Relaxed point defects in MgZnSiO4 (Imma)

Each is one defect in a periodic cell, named by the atoms that it adds and removes. Nearby atoms may have rearranged, and its site needn't be the most stable one. Unless it was free, the lattice is the bulk crystal's, which may come from another functional.

One Zn vacancy (Mg32O128Si32Zn31, charge -2), relaxed in r2SCAN:
223
Lattice="11.3812 0 -8.3388 -11.3812 0 -8.3388 0 11.5079 -8.3388" pbc="T T T"
O -0.068 11.285 -22.887
O -0.007 8.601 -22.649
Si -0.001 7.125 -21.825
Si -0.02 10.097 -21.819
O -1.379 10.058 -20.899
O 1.352 10.068 -20.925
Mg -2.833 11.502 -20.856
O -2.848 8.612 -19.06
O 2.845 8.628 -19.074
O 0.007 5.612 -18.807
Zn -4.269 7.198 -18.763
Zn -1.414 7.191 -18.756
Zn 1.429 7.209 -18.759
Zn 4.263 7.22 -18.762
Zn -4.269 10.044 -18.762
Zn -1.421 10.042 -18.758
Zn 1.423 10.067 -18.785
Zn 4.262 10.079 -18.804
O -5.689 8.612 -18.466
O 0.003 8.624 -18.451
O 5.689 8.638 -18.459
Si -2.846 4.359 -17.68
Si 2.858 4.361 -17.682
Mg 0.02 2.853 -16.912
O 1.493 4.337 -16.8
O -1.477 4.362 -16.817
Mg -5.703 11.502 -16.668
Mg -0.002 11.5 -16.671
Mg 5.697 11.504 -16.68
Mg 0.026 5.73 -16.646
O -7.165 7.149 -16.592
O -4.212 7.164 -16.584
O -1.475 7.166 -16.589
O 1.482 7.174 -16.598
O 4.216 7.174 -16.591
O 7.166 7.17 -16.587
O -9.888 10.069 -16.6
O -7.157 10.059 -16.625
O -4.214 10.082 -16.592
O -1.479 10.084 -16.578
O 1.474 10.089 -16.582
O 4.219 10.091 -16.586
O 7.176 10.089 -16.583
O 9.91 10.092 -16.592
Mg 0.083 0.046 -16.545
Mg -5.691 8.621 -16.426
Mg 0.006 8.622 -16.417
Mg 5.689 8.635 -16.424
Si -2.841 7.14 -15.695
Si 2.845 7.138 -15.693
Si -8.516 10.098 -15.705
Si -2.851 10.115 -15.691
Si 2.848 10.117 -15.699
Si 8.55 10.127 -15.687
O -0.1 2.987 -14.939
O -8.529 8.601 -14.876
O -2.849 8.626 -14.864
O 2.847 8.634 -14.869
O 8.538 8.628 -14.863
Zn 4.017 1.469 -14.728
Zn -4.189 1.446 -14.619
Zn 1.422 4.058 -14.593
Zn -4.248 4.272 -14.588
Zn -1.446 4.331 -14.612
Zn 4.29 4.332 -14.575
O -8.532 5.877 -14.63
O -5.684 5.892 -14.559
O -2.851 5.898 -14.622
O -0.001 5.914 -14.564
O 2.846 5.915 -14.623
O 5.696 5.898 -14.565
O 8.529 5.892 -14.627
O -8.468 11.286 -14.637
O -5.69 11.355 -14.577
O -2.854 11.361 -14.625
O -0.004 11.365 -14.557
O 2.849 11.366 -14.629
O 5.699 11.361 -14.561
O 8.535 11.356 -14.609
Zn -1.172 1.468 -14.457
O -2.831 2.862 -14.268
O -5.693 8.628 -14.324
O -0.003 8.633 -14.317
O 5.693 8.625 -14.323
O 2.944 2.988 -14.247
Si -5.689 7.144 -13.495
Si 0 7.137 -13.494
Si 5.686 7.14 -13.491
Si -5.705 10.127 -13.499
Si -0.003 10.116 -13.487
Si 5.695 10.115 -13.495
Mg -8.538 8.641 -12.774
Mg -2.844 8.635 -12.762
Mg 2.839 8.622 -12.77
Mg 8.535 8.621 -12.76
Mg 2.762 0.046 -12.641
O 10.009 7.149 -12.595
O -10.009 7.154 -12.601
O -7.059 7.166 -12.604
O -4.32 7.17 -12.599
O -1.371 7.173 -12.596
O 1.363 7.173 -12.589
O 4.319 7.165 -12.598
O 7.057 7.163 -12.603
O -7.066 10.092 -12.594
O -4.331 10.088 -12.603
O -1.374 10.09 -12.6
O 1.371 10.088 -12.604
O 4.323 10.084 -12.607
O 7.058 10.081 -12.593
Mg 2.819 5.729 -12.541
Mg 8.529 5.743 -12.512
Mg -8.533 5.751 -12.51
Mg -2.842 5.752 -12.502
Mg -2.852 11.504 -12.506
Mg 2.847 11.5 -12.515
O -7.049 1.411 -12.429
O -4.313 1.407 -12.415
O -1.362 1.408 -12.367
O 4.307 1.403 -12.411
O 7.052 1.409 -12.414
O -10.013 4.333 -12.427
O -7.052 4.336 -12.429
O -4.319 4.341 -12.416
O -1.386 4.343 -12.386
O 1.352 4.336 -12.386
O 7.055 4.333 -12.413
O 10.01 4.332 -12.421
O 4.322 4.362 -12.369
O 1.386 1.435 -12.294
Mg -8.532 2.872 -12.262
Mg -2.836 2.87 -12.251
Mg 2.824 2.853 -12.274
Mg 8.528 2.865 -12.248
Si -5.682 1.383 -11.529
Si 0.019 1.393 -11.477
Si 5.669 1.384 -11.533
Si -5.688 4.363 -11.527
Si -0.013 4.361 -11.504
Si 5.691 4.359 -11.506
O -5.683 2.874 -10.704
O 5.697 2.868 -10.688
O -2.844 8.638 -10.727
O 2.842 8.624 -10.735
O -0.037 2.89 -10.649
O -5.684 0.133 -10.464
O 5.696 0.142 -10.452
O -5.686 5.616 -10.466
O -8.514 0.13 -10.433
O -2.852 0.132 -10.383
O -0.023 0.13 -10.414
O 2.849 0.12 -10.369
O 8.53 0.141 -10.396
O -8.524 5.618 -10.409
O -2.85 5.616 -10.381
O -0.012 5.618 -10.438
O 2.838 5.612 -10.379
O 5.704 5.609 -10.437
O 8.522 5.609 -10.411
Zn -4.268 7.219 -10.424
Zn -1.418 7.22 -10.424
Zn 1.415 7.209 -10.428
Zn 4.258 7.19 -10.431
Zn 4.266 10.042 -10.428
Zn -4.268 10.06 -10.424
Zn -1.417 10.08 -10.382
Zn 1.422 10.068 -10.4
O -8.499 2.89 -10.198
O 8.529 2.868 -10.16
O -2.853 2.874 -10.144
O 2.848 2.873 -10.139
O 0 8.628 -10.112
Si -8.555 1.393 -9.37
Si -2.854 1.382 -9.318
Si 2.846 1.381 -9.324
Si 8.557 1.383 -9.314
Si -2.848 4.362 -9.32
Si 2.845 4.356 -9.321
O -9.923 1.436 -8.554
Mg -5.701 2.87 -8.597
Mg -0.005 2.872 -8.586
Mg 5.698 2.865 -8.6
O -7.174 1.408 -8.48
O -7.15 4.343 -8.461
O -4.223 1.406 -8.433
O -1.488 1.411 -8.419
O 1.477 1.413 -8.422
O 4.215 1.411 -8.424
O 7.174 1.409 -8.434
O 9.919 1.403 -8.438
O -4.218 4.34 -8.431
O -1.484 4.336 -8.418
O 1.477 4.332 -8.42
O 4.216 4.332 -8.426
O 7.171 4.332 -8.434
Mg 5.697 5.743 -8.335
Mg -5.694 5.752 -8.346
Mg -0.004 5.751 -8.337
O -1.477 7.167 -8.243
O 1.472 7.155 -8.246
Mg 0.002 8.642 -8.073
Si -2.847 7.144 -7.353
Si 2.846 7.126 -7.361
O -5.706 2.862 -6.58
O -0.007 2.868 -6.555
O 5.705 2.867 -6.564
Zn -1.449 1.446 -6.255
Zn 1.422 1.449 -6.254
Zn 4.294 1.447 -6.254
Zn -4.288 4.272 -6.259
Zn 1.422 4.287 -6.254
Zn 4.281 4.287 -6.259
Zn -4.347 1.446 -6.228
Zn -1.436 4.287 -6.25
O -0.004 5.877 -6.218
O 2.852 2.868 -5.953
O -2.86 2.867 -5.945
O -1.37 1.411 -4.085
O 1.368 1.413 -4.087
Si -0.001 1.381 -3.185
Si 0 4.356 -3.187
O -0.003 2.873 -2.37
O -0.004 0.12 -2.14
